Relaxed structures: Co2Al3Si

In Co2Al3Si, one Co atom in 8 was replaced by Fe or Pd. All runs used one cell of 24 atoms, in which the atoms and the lattice relaxed.

Co2Al3Si (Fd-3m), relaxed in PBEsol (our DFT code):
{"group": "Fd-3m", "origin": 2, "cell": {"a": 10.619}, "sites": [["Al", "48f", 0.0743, 0.375, 0.875], ["Co", "32e", 0.0338, 0.0338, 0.2162], ["Si", "16c", 0, 0, 0]]}

Co2Al3Si (Fd-3m), relaxed in BEEF-vdW (VASP):
{"group": "Fd-3m", "origin": 2, "cell": {"a": 10.711}, "sites": [["Al", "48f", 0.0738, 0.375, 0.875], ["Co", "32e", 0.0334, 0.0334, 0.2166], ["Si", "16c", 0, 0, 0]]}

Co2Al3Si (Fd-3m), relaxed in HSE06 (our DFT code):
{"group": "Fd-3m", "origin": 2, "cell": {"a": 10.591}, "sites": [["Al", "48f", 0.0748, 0.375, 0.875], ["Co", "32e", 0.0328, 0.0328, 0.2172], ["Si", "16c", 0, 0, 0]]}

Co2Al3Si (Fd-3m), relaxed in HISS (our DFT code):
{"group": "Fd-3m", "origin": 2, "cell": {"a": 10.528}, "sites": [["Al", "48f", 0.0748, 0.375, 0.875], ["Co", "32e", 0.033, 0.033, 0.217], ["Si", "16c", 0, 0, 0]]}

Fe substituting for Co in Co2Al3Si (Fd-3m), 1 in 8, relaxed in r2SCAN (our DFT code):
{"group": "R3m", "cell": {"a": 7.506, "c": 18.418}, "sites": [["Al", "9b", 0.0653, 0.5327, 0.4833], ["Al", "9b", 0.0681, 0.534, 0.7334], ["Al", "9b", 0.2001, 0.4002, 0.5997], ["Al", "9b", 0.2002, 0.4003, 0.3498], ["Co", "3a", 0, 0, 0.5901], ["Co", "9b", 0.09, 0.545, 0.1363], ["Co", "9b", 0.2119, 0.4238, 0.9477], ["Fe", "3a", 0, 0, 0.1597], ["Si", "3a", 0, 0, 0.3757], ["Si", "9b", 0.0019, 0.5009, 0.8745]]}

Fe substituting for Co in Co2Al3Si (Fd-3m), 1 in 8, relaxed in PBEsol (our DFT code):
{"group": "R3m", "cell": {"a": 7.507, "c": 18.424}, "sites": [["Al", "9b", 0.0662, 0.5331, 0.483], ["Al", "9b", 0.069, 0.5345, 0.7332], ["Al", "9b", 0.2005, 0.401, 0.5999], ["Al", "9b", 0.2006, 0.4012, 0.35], ["Co", "3a", 0, 0, 0.5903], ["Co", "9b", 0.0896, 0.5448, 0.1363], ["Co", "9b", 0.2117, 0.4235, 0.9478], ["Fe", "3a", 0, 0, 0.1594], ["Si", "3a", 0, 0, 0.3758], ["Si", "9b", 0.0019, 0.5009, 0.8745]]}

Fe substituting for Co in Co2Al3Si (Fd-3m), 1 in 8, relaxed in BEEF-vdW (VASP):
{"group": "R3m", "cell": {"a": 7.572, "c": 18.58}, "sites": [["Al", "9b", 0.0669, 0.5335, 0.4829], ["Al", "9b", 0.0698, 0.5349, 0.733], ["Al", "9b", 0.2008, 0.4017, 0.6001], ["Al", "9b", 0.201, 0.402, 0.3502], ["Co", "3a", 0, 0, 0.5907], ["Co", "9b", 0.0884, 0.5442, 0.1362], ["Co", "9b", 0.2112, 0.4223, 0.9479], ["Fe", "3a", 0, 0, 0.1591], ["Si", "3a", 0, 0, 0.3758], ["Si", "9b", 0.0019, 0.501, 0.8745]]}

Fe substituting for Co in Co2Al3Si (Fd-3m), 1 in 8, relaxed in HSE06 (our DFT code):
{"group": "R3m", "cell": {"a": 7.484, "c": 18.367}, "sites": [["Al", "9b", 0.066, 0.533, 0.483], ["Al", "9b", 0.0693, 0.5346, 0.7332], ["Al", "9b", 0.2005, 0.401, 0.5998], ["Al", "9b", 0.2006, 0.4012, 0.35], ["Co", "3a", 0, 0, 0.5912], ["Co", "9b", 0.0872, 0.5436, 0.136], ["Co", "9b", 0.2106, 0.4212, 0.9481], ["Fe", "3a", 0, 0, 0.1589], ["Si", "3a", 0, 0, 0.3761], ["Si", "9b", 0.0024, 0.5012, 0.8745]]}

Fe substituting for Co in Co2Al3Si (Fd-3m), 1 in 8, relaxed in HISS (our DFT code):
{"group": "R3m", "cell": {"a": 7.441, "c": 18.252}, "sites": [["Al", "9b", 0.0658, 0.5329, 0.483], ["Al", "9b", 0.0693, 0.5346, 0.7333], ["Al", "9b", 0.2005, 0.401, 0.5998], ["Al", "9b", 0.2006, 0.4012, 0.35], ["Co", "3a", 0, 0, 0.5909], ["Co", "9b", 0.0875, 0.5437, 0.136], ["Co", "9b", 0.2107, 0.4214, 0.948], ["Fe", "3a", 0, 0, 0.1592], ["Si", "3a", 0, 0, 0.3761], ["Si", "9b", 0.0026, 0.5013, 0.8745]]}

Pd substituting for Co in Co2Al3Si (Fd-3m), 1 in 8, relaxed in r2SCAN (our DFT code):
{"group": "R3m", "cell": {"a": 7.593, "c": 18.439}, "sites": [["Al", "9b", 0.0666, 0.5333, 0.9828], ["Al", "9b", 0.0681, 0.534, 0.7322], ["Al", "9b", 0.1937, 0.3874, 0.602], ["Al", "9b", 0.2054, 0.4109, 0.8495], ["Co", "3a", 0, 0, 0.4066], ["Co", "9b", 0.0895, 0.5448, 0.3878], ["Co", "9b", 0.2122, 0.4243, 0.1972], ["Pd", "3a", 0, 0, 0.8449], ["Si", "3a", 0, 0, 0.6266], ["Si", "9b", 0.0118, 0.5059, 0.1225]]}

Pd substituting for Co in Co2Al3Si (Fd-3m), 1 in 8, relaxed in PBEsol (our DFT code):
{"group": "R3m", "cell": {"a": 7.593, "c": 18.439}, "sites": [["Al", "9b", 0.0677, 0.5339, 0.9825], ["Al", "9b", 0.069, 0.5345, 0.732], ["Al", "9b", 0.1943, 0.3887, 0.6022], ["Al", "9b", 0.2055, 0.4111, 0.8497], ["Co", "3a", 0, 0, 0.4064], ["Co", "9b", 0.0892, 0.5446, 0.3879], ["Co", "9b", 0.212, 0.424, 0.1973], ["Pd", "3a", 0, 0, 0.8445], ["Si", "3a", 0, 0, 0.6267], ["Si", "9b", 0.0119, 0.506, 0.1226]]}

Pd substituting for Co in Co2Al3Si (Fd-3m), 1 in 8, relaxed in BEEF-vdW (VASP):
{"group": "R3m", "cell": {"a": 7.662, "c": 18.612}, "sites": [["Al", "9b", 0.0679, 0.5339, 0.9824], ["Al", "9b", 0.0691, 0.5346, 0.7318], ["Al", "9b", 0.1942, 0.3883, 0.6024], ["Al", "9b", 0.2061, 0.4122, 0.8498], ["Co", "3a", 0, 0, 0.4057], ["Co", "9b", 0.0878, 0.5439, 0.3879], ["Co", "9b", 0.2112, 0.4224, 0.1974], ["Pd", "3a", 0, 0, 0.8452], ["Si", "3a", 0, 0, 0.6267], ["Si", "9b", 0.0124, 0.5062, 0.1224]]}

Pd substituting for Co in Co2Al3Si (Fd-3m), 1 in 8, relaxed in HSE06 (our DFT code):
{"group": "R3m", "cell": {"a": 7.582, "c": 18.414}, "sites": [["Al", "9b", 0.0658, 0.5329, 0.983], ["Al", "9b", 0.0674, 0.5337, 0.7324], ["Al", "9b", 0.1932, 0.3864, 0.6017], ["Al", "9b", 0.2049, 0.4098, 0.8493], ["Co", "3a", 0, 0, 0.4046], ["Co", "9b", 0.0855, 0.5427, 0.3875], ["Co", "9b", 0.2093, 0.4186, 0.198], ["Pd", "3a", 0, 0, 0.8448], ["Si", "3a", 0, 0, 0.6266], ["Si", "9b", 0.0139, 0.507, 0.1227]]}

Pd substituting for Co in Co2Al3Si (Fd-3m), 1 in 8, relaxed in HISS (our DFT code):
{"group": "R3m", "cell": {"a": 7.541, "c": 18.313}, "sites": [["Al", "9b", 0.0656, 0.5328, 0.9831], ["Al", "9b", 0.0674, 0.5337, 0.7324], ["Al", "9b", 0.1931, 0.3862, 0.6017], ["Al", "9b", 0.2049, 0.4098, 0.8493], ["Co", "3a", 0, 0, 0.4047], ["Co", "9b", 0.0858, 0.5429, 0.3875], ["Co", "9b", 0.2093, 0.4187, 0.198], ["Pd", "3a", 0, 0, 0.8444], ["Si", "3a", 0, 0, 0.6266], ["Si", "9b", 0.0146, 0.5073, 0.1228]]}
